Relaxed structures from a DFT study of an As dangling bond (backed by one As, one Ga and one In) near the interface of Al2O3 on As-terminated In0.5Ga0.5As(001)

They can include metastable forms and reference structures, such as a clean host or a free molecule. Learned potentials proposed many of the starting structures, and made any amorphous part.

A reaction's end (Al58As56Ga24H5In24O82, net moment 1 μB), relaxed in r2SCAN:
249
Lattice="11.849 0 0 0 11.7451 0 -0.5169 -0.4714 31.2563" pbc="T T T"
As 1.077 0.849 0.208
As 4.103 4.696 0.194
As 7.91 2.098 0.268
As 8.015 7.644 0.287
As 10.588 4.791 0.391
H 5.203 5.719 0.434
As 0.594 6.481 0.489
As 3.425 9.308 0.609
As 9.36 9.629 0.735
In 11.729 2.733 1.584
In 5.719 8.644 1.568
Ga 2.653 11.412 1.614
In 5.664 2.922 1.684
Ga 8.414 0.019 1.759
Ga 2.559 5.683 1.882
Ga 8.942 5.857 1.879
In 11.544 8.583 1.882
As 4.085 1.261 3.025
As 10.038 1.33 3.117
As 7.331 4.364 3.143
As 4.122 7.136 3.193
As 7.214 10.109 3.215
As 1.386 4.07 3.296
As 1.326 10.083 3.268
As 10.072 7.207 3.541
Ga 8.653 2.792 4.594
Ga 2.816 2.68 4.683
In 5.673 5.686 4.711
Ga 2.749 8.602 4.662
In 5.627 11.635 4.666
In 11.56 11.572 4.675
In 11.696 5.593 4.789
Ga 8.619 8.704 4.795
As 1.39 1.253 6.133
As 7.302 1.319 6.098
As 4.085 10.105 6.138
As 4.134 4.16 6.175
As 9.993 4.185 6.173
As 1.421 7.148 6.175
As 7.247 7.189 6.184
As 10.012 10.14 6.215
In 11.652 2.738 7.613
Ga 2.766 5.665 7.612
Ga 8.646 5.713 7.615
In 11.641 8.618 7.633
Ga 2.735 11.55 7.633
Ga 8.649 11.617 7.622
In 5.738 2.736 7.662
In 5.679 8.672 7.661
As 4.12 1.261 9.109
As 10.041 1.292 9.083
As 1.385 4.232 9.079
As 7.306 4.254 9.109
As 4.104 7.137 9.081
As 10.017 7.164 9.096
As 1.388 10.088 9.11
As 7.305 10.147 9.099
Ga 2.76 2.769 10.539
Ga 8.706 2.786 10.531
In 5.683 5.704 10.592
In 11.606 5.671 10.559
Ga 2.748 8.582 10.556
Ga 8.669 8.673 10.566
In 5.735 11.581 10.624
In 11.639 11.577 10.564
As 1.372 1.349 12
As 7.352 1.377 12.03
As 1.347 7.135 12.017
As 7.287 7.194 12.019
As 4.161 10.013 12.003
As 10.058 10.128 12.049
As 4.108 4.203 12.065
As 10.06 4.171 12.058
Ga 2.78 -0.188 13.315
Ga 8.647 5.68 13.412
Ga 8.751 -0.048 13.489
Ga 2.662 5.637 13.493
In -0.201 8.628 13.52
In -0.175 2.76 13.615
In 5.785 2.814 13.572
In 5.738 8.611 13.613
As 4.131 1.216 14.798
As 1.414 10.225 14.827
As 3.996 7.08 14.943
As 9.958 7.11 14.876
As 7.404 10.247 14.896
As 7.313 4.393 15.065
As 10.121 1.308 15.154
As 1.383 4.216 15.151
Ga 2.845 8.834 16.278
Ga 8.774 8.752 16.317
In 5.622 -0.225 16.385
Ga 2.782 2.49 16.426
Ga 8.698 2.904 16.475
In 11.522 5.762 16.485
In 5.516 5.696 16.591
In -0.093 11.488 16.637
As 0.749 7.949 17.506
As 6.58 7.952 17.514
H 8.428 0.299 17.741
As 2.124 0.552 17.802
As 7.323 1.34 17.779
As 4.568 3.486 17.761
As 10.632 9.434 17.93
As 4.659 9.575 17.868
As 9.996 4.491 18.246
H 1.068 7.652 18.957
Al 3.032 3.957 19.45
O 9.644 -0.238 19.739
O 1.432 4.673 19.749
O 6.904 5.9 19.824
Al -0.142 3.756 19.86
Al 6.945 7.853 19.908
O 0.027 1.97 19.972
Al 8.658 5.713 19.975
Al 1.598 1.062 20.1
Al 7.5 1.748 20.205
O 6.974 9.631 20.168
O 4.571 0.371 20.307
O 8.799 7.49 20.404
Al 10.437 1.052 20.508
O 9.169 2.337 20.524
Al 8.373 10.674 20.519
O 3.85 5.172 20.559
Al 5.674 10.842 20.634
O 2.772 2.5 20.654
O 6.138 2.807 20.711
Al 4.534 1.982 20.763
Al 5.504 5.759 20.882
O 7.173 0.173 20.97
Al 2.158 5.853 21.042
O 5.485 7.529 21.083
O 1.17 -0.104 21.309
O 2.666 7.531 21.402
O 11.167 3.894 21.577
O 8.773 4.965 21.603
O 0.417 6.407 21.596
Al 9.879 8.254 21.662
O -0.278 8.911 21.858
O 9.155 9.875 21.887
Al 9.379 3.331 22.016
Al 4.174 8.338 22.002
O 4.782 10.053 22.014
O 10.529 0.731 22.282
O 6.277 5.144 22.407
Al 1.114 7.868 22.388
Al 0.675 10.422 22.404
O 4.448 2.679 22.496
Al 6.221 3.342 22.465
O 2.008 4.765 22.496
Al 0.208 5.004 22.624
O 7.838 2.565 22.652
Al 2.737 3.201 22.756
Al 7.97 5.908 22.922
O 9.328 7.173 22.994
O 1.971 9.41 23.026
Al 9.761 10.842 23.243
O 1.263 2.418 23.322
Al 11.441 1.807 23.368
Al 4.85 10.997 23.577
O 5.941 0.772 23.743
O 10.148 2.993 23.669
O 4.142 7.734 23.704
O 11.433 10.745 23.852
O 8.519 0.041 24.04
Al 7.524 1.499 24.033
O 3.584 0.539 24.099
O 1.274 7.301 24.085
O 7.13 7.064 24.226
O 6.161 3.172 24.316
O -0.377 5.178 24.314
Al 4.681 1.962 24.426
O 8.366 4.863 24.386
O 6.189 10.036 24.378
Al 2.625 8.589 24.549
O 9.083 9.452 24.531
O 3.26 3.312 24.609
Al 8.841 7.732 24.626
Al 5.431 7.202 24.772
O 3.821 9.988 24.83
Al 10.003 4.271 24.902
Al 7.76 10.472 24.999
O -0.009 1.389 25.051
Al 6.726 4.653 25.103
Al 1.539 2.393 25.218
O 5.16 5.497 25.251
Al 0.874 6.065 25.311
Al -0.124 -0.307 25.474
Al 3.06 -0.276 25.643
O 7.938 1.671 25.837
Al 3.655 4.631 25.787
O 2.536 5.917 25.927
O 1.424 10.734 25.86
O 9.583 7.009 25.987
Al 5.351 9.866 25.99
O 1.018 3.723 26.223
O 2.497 1.319 26.275
O 4.983 1.989 26.253
O 5.361 8.106 26.301
O 2.305 8.446 26.301
O 9.905 3.445 26.456
O 10.354 0.022 26.57
O 7.124 10.258 26.623
Al 9.57 1.637 26.663
Al 6.595 2.355 26.768
O 6.857 4.119 26.752
O 0.357 6.696 26.897
O 4.434 11.129 26.875
Al 10.678 7.579 27.204
O 11.233 9.272 27.156
Al 1.207 9.586 27.292
O 3.57 3.887 27.433
Al 3.541 2.074 27.508
Al 2.211 7.006 27.454
Al 1.134 3.697 27.966
Al 5.257 7.643 28.035
O 3.889 6.548 28.243
Al 10.692 10.733 28.156
Al 9.73 3.746 28.298
Al 6.798 4.873 28.345
Al 7.691 10.087 28.302
O 0.591 11.2 28.256
O 9.397 1.992 28.42
O 6.914 2.083 28.446
O 6.653 6.615 28.385
O 8.419 8.552 28.514
O 1.894 2.183 28.594
O 1.829 8.47 28.628
Al 4.775 11.262 28.639
O -0.46 4.156 28.675
O 1.734 5.323 28.694
O 9.02 11.212 28.684
O 8.508 4.955 28.754
O 10.381 6.811 28.806
O 4.75 9.172 28.778
O 4.467 1.385 28.886
Al 3.66 4.916 28.962
O 6.536 11.237 29.036
Al 8.476 6.893 29.072
Al 8.016 0.867 29.216
O 5.455 4.154 29.232
O 3.041 11.062 29.222
Al 1.627 0.496 29.281
Al -0.037 5.791 29.308
Al 3.106 9.288 29.569
Al 5.67 2.399 29.703
O 10.964 9.81 29.798
H 10.165 9.428 30.222
H -0.479 10.433 30.486

A reaction's end (Al58As56Ga24H5In24O82, net moment 1 μB), relaxed in r2SCAN:
249
Lattice="11.849 0 0 0 11.7451 0 -0.5169 -0.4714 31.2563" pbc="T T T"
As 1.037 0.86 0.19
As 4.097 4.714 0.192
As 7.902 2.102 0.261
As 8.02 7.689 0.263
As 10.586 4.825 0.383
H 5.201 5.735 0.424
As 0.598 6.514 0.498
As 3.402 9.325 0.608
As 9.402 9.673 0.636
In 11.712 2.758 1.577
In 5.712 8.668 1.554
Ga 2.627 11.435 1.607
Ga 8.425 0.013 1.741
In 5.66 2.935 1.677
Ga 2.559 5.706 1.883
Ga 8.929 5.894 1.859
In 11.518 8.621 1.878
As 4.066 1.281 3.012
As 10.026 1.349 3.107
As 7.324 4.388 3.127
As 4.118 7.162 3.188
As 7.2 10.131 3.199
As 1.375 4.093 3.286
As 1.313 10.105 3.266
As 10.058 7.234 3.527
Ga 8.641 2.812 4.581
In 5.614 11.647 4.646
Ga 2.802 2.7 4.673
In 5.665 5.704 4.703
Ga 2.739 8.625 4.657
In 11.547 11.597 4.67
In 11.681 5.618 4.776
Ga 8.601 8.726 4.778
As 1.378 1.275 6.127
As 7.285 1.338 6.083
As 4.072 10.128 6.131
As 4.122 4.179 6.164
As 9.981 4.207 6.16
As 1.407 7.168 6.164
As 7.235 7.211 6.175
As 9.996 10.159 6.202
Ga 8.632 -0.108 7.608
In 5.725 2.753 7.65
In 11.637 2.759 7.604
Ga 2.753 5.684 7.601
Ga 8.633 5.733 7.605
In 11.625 8.639 7.621
Ga 2.721 11.568 7.624
In 5.666 8.691 7.652
As 4.108 1.28 9.1
As 10.025 1.31 9.071
As 1.372 4.251 9.07
As 7.293 4.272 9.099
As 4.09 7.155 9.071
As 10.004 7.182 9.087
As 1.373 10.107 9.101
As 7.293 10.166 9.089
Ga 2.747 2.787 10.53
Ga 8.691 2.803 10.522
Ga 2.733 8.6 10.546
In 11.623 -0.15 10.554
In 5.721 -0.147 10.615
In 5.669 5.721 10.582
In 11.592 5.689 10.55
Ga 8.656 8.691 10.557
As 1.358 1.365 11.991
As 7.339 1.393 12.022
As 10.047 4.188 12.049
As 1.334 7.151 12.009
As 7.274 7.21 12.01
As 4.148 10.029 11.994
As 10.045 10.144 12.041
As 4.095 4.219 12.057
Ga 2.767 -0.172 13.306
Ga 8.633 5.696 13.404
Ga 8.737 -0.033 13.481
Ga 2.649 5.653 13.485
In -0.214 8.643 13.512
In -0.188 2.775 13.606
In 5.771 2.829 13.563
In 5.725 8.627 13.604
As 4.118 1.23 14.79
As 1.403 10.238 14.82
As 3.984 7.095 14.936
As 9.946 7.124 14.869
As 7.392 10.261 14.889
As 10.109 1.322 15.145
As 1.371 4.231 15.142
As 7.301 4.406 15.058
Ga 2.833 8.848 16.272
Ga 8.761 8.766 16.311
In 5.609 -0.213 16.377
Ga 2.769 2.505 16.418
Ga 8.686 2.915 16.467
In 11.51 5.774 16.477
In -0.105 -0.244 16.629
In 5.504 5.709 16.583
As 0.737 7.961 17.499
As 6.569 7.963 17.509
H 8.417 0.309 17.733
As 2.113 0.565 17.794
As 7.312 1.35 17.772
As 4.556 3.499 17.755
As 10.621 9.447 17.924
As 4.649 9.587 17.864
As 9.986 4.499 18.24
H 1.056 7.663 18.951
Al 3.021 3.962 19.446
O 9.633 -0.232 19.735
O 1.421 4.679 19.749
O 6.893 5.906 19.819
Al -0.152 3.76 19.853
Al 6.935 7.857 19.902
O 0.017 1.974 19.968
Al 8.648 5.718 19.969
Al 1.588 1.066 20.094
Al 7.488 1.753 20.198
O 6.964 9.634 20.166
O 4.557 0.373 20.306
O 8.791 7.495 20.397
Al 10.426 1.058 20.503
O 9.157 2.342 20.518
Al 8.362 10.678 20.513
O 3.84 5.175 20.559
Al 5.662 10.844 20.628
O 2.761 2.504 20.653
O 6.125 2.81 20.708
Al 4.522 1.984 20.761
Al 5.494 5.763 20.878
O 7.161 0.177 20.963
Al 2.149 5.855 21.044
O 5.476 7.532 21.081
O 1.164 -0.1 21.304
O 2.659 7.533 21.406
O 11.155 3.898 21.57
O 8.76 4.969 21.597
O 0.41 6.413 21.599
Al 9.872 8.257 21.656
O -0.284 8.916 21.861
O 9.148 9.878 21.88
Al 9.367 3.336 22.01
Al 4.167 8.34 22.005
O 4.774 10.055 22.013
O 10.519 0.738 22.278
O 6.266 5.147 22.403
Al 1.108 7.874 22.392
Al 0.673 10.428 22.402
O 4.437 2.678 22.495
Al 6.209 3.345 22.461
O 1.994 4.762 22.495
O 7.827 2.568 22.647
Al 0.195 5.005 22.618
Al 2.725 3.198 22.754
Al 7.956 5.911 22.917
O 9.319 7.174 22.984
O 1.967 9.415 23.029
Al 9.758 10.847 23.232
O 1.253 2.408 23.327
Al 11.426 1.811 23.37
Al 4.846 10.998 23.575
O 5.934 0.772 23.741
O 10.137 3.001 23.664
O 4.136 7.737 23.708
O 11.428 10.758 23.847
O 8.515 0.042 24.029
Al 7.518 1.499 24.024
O 3.578 0.539 24.097
O 1.269 7.312 24.091
O 7.123 7.072 24.22
O 6.148 3.175 24.311
O -0.384 5.18 24.308
Al 4.673 1.964 24.422
O 8.351 4.865 24.381
O 6.186 10.035 24.375
O 9.082 9.452 24.528
O 3.249 3.313 24.609
Al 8.837 7.732 24.618
Al 2.621 8.592 24.556
Al 5.428 7.207 24.775
O 3.818 9.989 24.833
Al 9.99 4.282 24.899
Al 7.759 10.474 24.992
O -0.036 1.4 25.062
Al 6.716 4.649 25.104
Al 1.529 2.395 25.218
O 5.154 5.502 25.254
Al 0.865 6.065 25.304
Al -0.138 -0.3 25.472
Al 3.055 -0.274 25.639
O 7.934 1.671 25.826
Al 3.646 4.634 25.785
O 1.413 10.731 25.841
O 2.526 5.919 25.926
O 9.592 6.988 25.962
Al 5.354 9.873 25.99
O 1.008 3.725 26.22
O 2.486 1.317 26.273
O 4.975 1.99 26.25
O 5.361 8.112 26.304
O 2.311 8.45 26.323
O 9.895 3.445 26.449
O 10.335 0.003 26.571
Al 9.568 1.632 26.648
O 7.127 10.283 26.618
Al 6.59 2.347 26.764
O 6.849 4.112 26.752
O 0.348 6.703 26.882
O 4.43 11.131 26.873
Al 10.658 7.564 27.199
O 11.23 9.256 27.19
Al 1.204 9.594 27.274
O 3.559 3.891 27.432
Al 3.537 2.074 27.506
Al 2.181 6.996 27.46
Al 1.125 3.697 27.961
Al 5.24 7.642 28.036
Al 10.689 10.721 28.17
O 0.586 11.21 28.233
Al 9.716 3.735 28.288
Al 6.788 4.869 28.344
O 3.861 6.558 28.252
Al 7.708 10.073 28.292
O 9.39 1.978 28.407
O 6.912 2.066 28.439
O 6.624 6.605 28.396
O 8.41 8.517 28.413
O 1.891 2.186 28.591
Al 4.774 11.258 28.636
O -0.472 4.135 28.675
O 8.501 4.955 28.743
O 1.711 5.325 28.691
O 1.768 8.492 28.653
O 9.039 11.186 28.731
O 10.386 6.804 28.809
O 4.728 9.172 28.775
O 4.465 1.38 28.883
Al 3.651 4.916 28.964
O 6.542 11.218 29.029
Al 8.467 6.897 29.069
Al 8.015 0.852 29.219
O 5.447 4.142 29.227
O 3.03 11.067 29.213
Al 1.616 0.503 29.274
Al -0.06 5.759 29.334
Al 3.093 9.296 29.569
Al 5.672 2.39 29.699
H -0.141 9.124 29.777
O 10.978 9.762 29.847
H 11.297 10.444 30.536

A reaction's end (Al58As56Ga24H5In24O82, net moment 1 μB), relaxed in r2SCAN:
249
Lattice="11.849 0 0 0 11.7451 0 -0.5169 -0.4714 31.2563" pbc="T T T"
As 0.978 0.82 0.192
As 4.098 4.722 0.197
As 7.905 2.125 0.256
As 8.018 7.683 0.291
As 10.605 4.852 0.389
H 5.203 5.747 0.411
As 0.61 6.546 0.499
As 3.407 9.348 0.609
As 9.381 9.68 0.72
In 11.782 2.782 1.547
In 5.712 8.69 1.561
Ga 2.62 11.475 1.585
In 5.666 2.951 1.69
Ga 8.435 0.058 1.765
Ga 2.571 5.732 1.892
Ga 8.945 5.904 1.876
In 11.541 8.653 1.899
As 4.075 1.296 3.019
As 10.059 1.395 3.098
As 7.339 4.4 3.136
As 4.132 7.182 3.196
As 7.212 10.151 3.207
As 1.388 4.122 3.298
As 1.34 10.133 3.274
As 10.077 7.25 3.538
Ga 8.661 2.824 4.586
Ga 2.818 2.721 4.676
In 5.679 5.72 4.707
Ga 2.751 8.645 4.666
In 11.557 11.622 4.663
In 5.623 11.669 4.656
In 11.694 5.636 4.791
Ga 8.615 8.742 4.785
As 1.391 1.292 6.129
As 7.302 1.353 6.089
As 4.088 10.143 6.141
As 4.137 4.196 6.171
As 9.994 4.22 6.17
As 1.423 7.186 6.175
As 7.25 7.225 6.18
As 10.012 10.18 6.203
Ga 8.647 -0.095 7.613
In 11.651 2.771 7.609
Ga 2.767 5.698 7.608
Ga 8.646 5.746 7.611
In 11.637 8.657 7.625
Ga 2.733 11.584 7.628
In 5.74 2.766 7.653
In 5.68 8.703 7.658
As 4.121 1.293 9.104
As 10.039 1.322 9.077
As 1.386 4.263 9.076
As 7.306 4.283 9.105
As 4.105 7.167 9.078
As 10.018 7.196 9.091
As 1.386 10.12 9.106
As 7.307 10.177 9.094
Ga 2.759 2.796 10.533
Ga 8.703 2.812 10.526
Ga 2.744 8.61 10.55
In 5.732 -0.138 10.617
In 11.634 -0.141 10.558
In 5.681 5.729 10.587
In 11.603 5.699 10.553
Ga 8.668 8.7 10.561
As 1.37 1.373 11.995
As 7.35 1.4 12.026
As 1.345 7.16 12.013
As 7.287 7.218 12.014
As 4.159 10.038 11.997
As 10.057 10.152 12.046
As 4.106 4.228 12.061
As 10.058 4.197 12.053
Ga 2.776 -0.166 13.308
Ga 8.643 5.702 13.407
Ga 8.746 -0.028 13.484
Ga 2.658 5.66 13.488
In -0.205 8.649 13.516
In -0.178 2.782 13.608
In 5.78 2.834 13.565
In 5.734 8.632 13.605
As 4.126 1.234 14.793
As 1.414 10.242 14.824
As 3.993 7.1 14.94
As 9.956 7.13 14.874
As 7.401 10.264 14.892
As 10.119 1.327 15.147
As 1.381 4.236 15.146
As 7.309 4.41 15.06
Ga 2.841 8.849 16.276
Ga 8.771 8.771 16.315
In 5.615 -0.213 16.375
Ga 2.777 2.508 16.42
Ga 8.693 2.918 16.466
In 11.518 5.776 16.48
In -0.097 -0.242 16.63
In 5.511 5.71 16.584
As 0.746 7.963 17.502
As 6.576 7.964 17.51
H 8.422 0.309 17.728
As 2.12 0.569 17.798
As 7.318 1.35 17.766
As 4.564 3.497 17.758
As 10.631 9.451 17.929
As 4.659 9.59 17.868
As 9.989 4.496 18.237
H 1.067 7.668 18.954
Al 3.019 3.955 19.443
O 9.625 -0.243 19.733
O 1.419 4.669 19.744
Al -0.154 3.749 19.848
O 6.893 5.897 19.817
Al 6.934 7.849 19.902
O 0.014 1.962 19.968
Al 8.647 5.71 19.965
Al 1.587 1.058 20.097
Al 7.486 1.744 20.191
O 6.959 9.624 20.173
O 4.546 0.366 20.311
O 8.788 7.486 20.398
Al 10.421 1.045 20.5
O 9.154 2.332 20.515
Al 8.355 10.67 20.515
O 3.837 5.169 20.556
Al 5.653 10.834 20.623
O 2.758 2.502 20.66
O 6.125 2.802 20.705
Al 4.522 1.979 20.758
Al 5.492 5.752 20.874
O 7.153 0.17 20.957
Al 2.145 5.851 21.036
O 5.473 7.522 21.079
O 1.16 -0.11 21.307
O 2.654 7.529 21.401
O 11.152 3.888 21.564
O 8.76 4.96 21.593
O 0.404 6.406 21.589
Al 9.867 8.249 21.656
O -0.289 8.905 21.858
O 9.142 9.871 21.882
Al 9.364 3.324 22.005
Al 4.165 8.331 22
O 4.771 10.045 22.015
O 10.514 0.723 22.275
O 6.265 5.136 22.4
Al 1.103 7.862 22.391
Al 0.664 10.416 22.399
O 4.438 2.674 22.492
Al 6.21 3.334 22.458
O 1.992 4.761 22.489
O 7.826 2.557 22.646
Al 0.192 4.998 22.608
Al 2.723 3.195 22.734
Al 7.955 5.901 22.91
O 9.312 7.168 22.986
O 1.954 9.403 23.035
Al 9.747 10.838 23.236
O 1.251 2.411 23.309
Al 11.43 1.801 23.356
Al 4.839 10.992 23.576
O 5.927 0.767 23.738
O 10.135 2.984 23.658
O 4.131 7.728 23.703
O 11.42 10.742 23.845
O 8.508 0.033 24.042
Al 7.511 1.491 24.026
O 3.572 0.532 24.095
O 1.274 7.284 24.084
O 7.112 7.057 24.218
O 6.15 3.166 24.31
O -0.393 5.17 24.297
Al 4.666 1.96 24.418
O 8.354 4.857 24.374
O 6.178 10.039 24.388
O 9.071 9.443 24.527
O 3.244 3.309 24.6
Al 8.82 7.724 24.616
Al 2.616 8.577 24.553
Al 5.416 7.19 24.77
O 3.808 9.981 24.834
Al 9.989 4.264 24.887
O -0.02 1.388 25.042
Al 7.752 10.463 25.008
Al 6.718 4.645 25.095
Al 1.53 2.394 25.202
O 5.151 5.486 25.251
Al 0.879 6.025 25.294
Al -0.135 -0.308 25.46
Al 3.052 -0.275 25.64
O 7.92 1.662 25.832
Al 3.647 4.618 25.787
O 2.539 5.913 25.924
O 1.413 10.741 25.862
O 9.544 6.997 25.986
Al 5.337 9.857 25.993
O 4.961 1.998 26.25
O 1.005 3.735 26.201
O 2.481 1.32 26.265
O 5.342 8.095 26.298
O 2.299 8.443 26.316
O 9.889 3.441 26.443
O 10.345 0.023 26.561
O 7.123 10.218 26.634
Al 9.552 1.636 26.652
O 6.852 4.113 26.745
Al 6.577 2.35 26.762
O 0.348 6.681 26.859
O 4.433 11.135 26.868
O 11.219 9.261 27.1
Al 10.68 7.555 27.162
Al 1.19 9.584 27.271
O 3.536 3.882 27.439
Al 3.515 2.067 27.512
Al 2.179 6.988 27.453
Al 1.12 3.695 27.949
Al 5.228 7.637 28.031
Al 10.669 10.732 28.126
Al 9.712 3.741 28.284
Al 6.781 4.875 28.332
O 3.86 6.548 28.251
Al 7.674 10.082 28.321
O 0.557 11.153 28.282
O 9.381 1.989 28.409
O 6.899 2.072 28.438
O 6.641 6.621 28.374
O 1.86 2.169 28.579
O 1.759 8.475 28.645
O 8.437 8.56 28.588
Al 4.754 11.267 28.637
O 11.372 4.144 28.662
O 8.494 4.958 28.744
O 1.704 5.324 28.687
O 9.011 11.207 28.682
O 10.387 6.82 28.794
O 4.717 9.167 28.765
O 4.451 1.386 28.888
Al 3.64 4.912 28.969
O 6.516 11.229 29.039
Al 8.451 6.873 29.084
Al 8.01 0.87 29.22
O 5.44 4.153 29.217
O 3.012 11.062 29.197
Al 1.583 0.487 29.301
Al -0.062 5.76 29.339
H 10.028 8.981 29.64
Al 3.078 9.292 29.563
Al 5.661 2.399 29.701
O 10.771 9.62 29.687
H -0.253 9.132 29.835
